Relaxed surfaces of MgCuSb (F-43m)

Miller indices refer to the conventional cell with roughly a = 6.1 Å. A slab's termination, or an adsorbate's site, needn't be the most stable one. Unless it was free, the lattice is the bulk crystal's, which may come from another functional.

A (110) slab (7 Cu, 7 Mg and 7 Sb atoms), relaxed in PBEsol:
21
Lattice="4.357 0 0 0 6.1618 0 0 0 27.3911" pbc="T T F"
Sb 0 6.123 7.06
Mg 0 3.069 7.177
Cu 2.179 1.384 7.279
Sb 2.179 3.111 9.286
Mg 2.179 6.134 9.343
Cu 0 4.664 9.367
Sb 0 0.034 11.525
Cu 2.179 1.568 11.506
Mg 0 3.118 11.511
Mg 2.179 0.04 13.696
Sb 2.179 3.124 13.696
Cu 0 4.664 13.696
Sb 0 0.034 15.866
Cu 2.179 1.568 15.885
Mg 0 3.118 15.88
Cu 0 4.664 18.024
Mg 2.179 6.134 18.048
Sb 2.179 3.111 18.105
Cu 2.179 1.384 20.112
Mg 0 3.069 20.214
Sb 0 6.123 20.331

A (100) slab (10 Cu, 10 Mg and 10 Sb atoms), relaxed in PBEsol:
30
Lattice="6.1618 0 0 0 6.1618 0 0 0 29.7244" pbc="T T F"
Cu 1.54 4.621 7.7
Sb 6.115 0.049 8.647
Sb 3.127 3.032 8.647
Mg 3.222 0.141 8.739
Mg 6.021 2.94 8.739
Cu 1.54 1.54 10.27
Cu 4.621 4.621 10.267
Mg 3.069 3.092 11.739
Mg 0.012 6.15 11.739
Sb 3.088 0.004 11.814
Sb 6.155 3.077 11.814
Cu 4.621 1.54 13.328
Cu 1.54 4.621 13.332
Sb 0.004 0 14.862
Mg 3.087 0 14.862
Sb 3.077 3.081 14.862
Mg 6.156 3.081 14.862
Cu 1.54 1.54 16.393
Cu 4.621 4.621 16.397
Sb 6.155 3.085 17.911
Sb 3.088 6.158 17.911
Mg 0.012 0.012 17.985
Mg 3.069 3.069 17.985
Cu 4.621 1.54 19.457
Cu 1.54 4.621 19.455
Mg 6.021 3.222 20.985
Mg 3.222 6.021 20.985
Sb 3.127 3.13 21.078
Sb 6.115 6.113 21.078
Cu 1.54 1.54 22.024

A (210) slab (20 Cu, 20 Mg and 20 Sb atoms), relaxed in PBEsol with the first 22 atoms held:
60
Lattice="7.5466 0 0 -2.5155 11.2498 0 0 0 28.0981" pbc="T T F"
Sb 5.031 1.125 11.982
Mg 6.289 3.937 11.982
Sb 0 6.75 11.982
Mg 1.258 9.562 11.982
Cu 3.773 3.375 12.671
Cu -1.258 9 12.671
Mg 0 0 13.36
Sb 1.258 2.812 13.36
Mg 2.516 5.625 13.36
Sb 3.773 8.437 13.36
Cu 0 5.062 14.049
Cu 2.516 10.687 14.049
Mg 3.773 1.687 14.738
Sb 5.031 4.5 14.738
Mg -1.258 7.312 14.738
Sb 0 10.125 14.738
Cu 1.258 1.125 15.427
Cu 3.773 6.75 15.427
Sb 6.289 0.562 16.116
Mg 0 3.375 16.116
Sb 1.258 6.187 16.116
Mg 2.516 9 16.116
Cu 5.767 2.429 7.711
Sb 3.495 1.501 7.774
Mg 4.814 4.868 7.847
Sb -1.31 7.3 7.822
Mg 0.038 9.91 7.996
Cu 2.489 3.789 8.617
Cu 5.031 9.392 8.704
Mg 1.183 6.315 9.023
Sb -0.015 3.45 9.131
Sb 2.523 8.971 9.166
Mg 6.23 0.448 9.255
Cu -1.257 5.623 9.987
Cu 1.235 11.206 9.993
Mg 2.537 2.181 10.608
Sb 3.717 5.058 10.59
Sb -1.29 10.706 10.602
Mg 5.028 7.78 10.652
Cu -0.01 1.709 11.272
Cu 2.485 7.302 11.276
Cu 5.05 2.802 16.837
Cu 0.017 8.421 16.813
Sb 2.534 2.229 17.5
Mg 3.73 5.025 17.483
Sb 5.084 7.836 17.503
Mg -1.34 10.628 17.453
Cu 1.272 4.511 18.106
Cu 3.746 10.067 18.102
Mg 4.954 0.991 18.871
Sb 1.213 9.557 18.927
Sb 6.382 3.974 18.968
Mg 0.188 6.784 19.06
Cu 4.996 6.084 19.425
Cu 2.325 0.438 19.456
Mg 3.576 8.305 20.085
Mg 1.668 2.913 20.255
Sb 2.591 5.573 20.274
Sb 5.03 10.897 20.326
Cu 6.769 1.971 20.382

A (331) slab (10 Cu, 10 Mg and 10 Sb atoms), relaxed in PBEsol with the first 12 atoms held:
30
Lattice="4.357 0 0 2.1785 9.4959 0 0 0 27.7493" pbc="T T F"
Mg 4.357 3.998 11.401
Cu 2.179 2.499 11.754
Sb 4.357 1 12.108
Mg 2.179 7.497 12.814
Cu 4.357 5.997 13.168
Sb 2.179 4.498 13.521
Mg 2.179 1.499 14.228
Cu 0 0 14.581
Sb 4.357 7.997 14.935
Mg 4.357 4.998 15.642
Cu 2.179 3.498 15.995
Sb 4.357 1.999 16.348
Mg 4.357 2.865 7.392
Cu 2.179 1.329 7.73
Sb 2.179 9.426 7.799
Mg 2.179 6.548 8.349
Cu 4.357 5.007 8.938
Sb 2.179 3.551 9.238
Mg 2.179 0.425 10.059
Cu 2.179 8.468 10.355
Sb 4.357 6.973 10.648
Mg 2.179 8.605 17.2
Cu 4.357 7.058 17.353
Sb 2.179 5.549 17.695
Mg 2.179 2.247 18.502
Cu 4.357 0.869 19.14
Sb 4.357 8.86 19.341
Mg 4.357 5.921 19.777
Cu 2.179 4.308 19.981
Sb 4.357 3.086 20.628
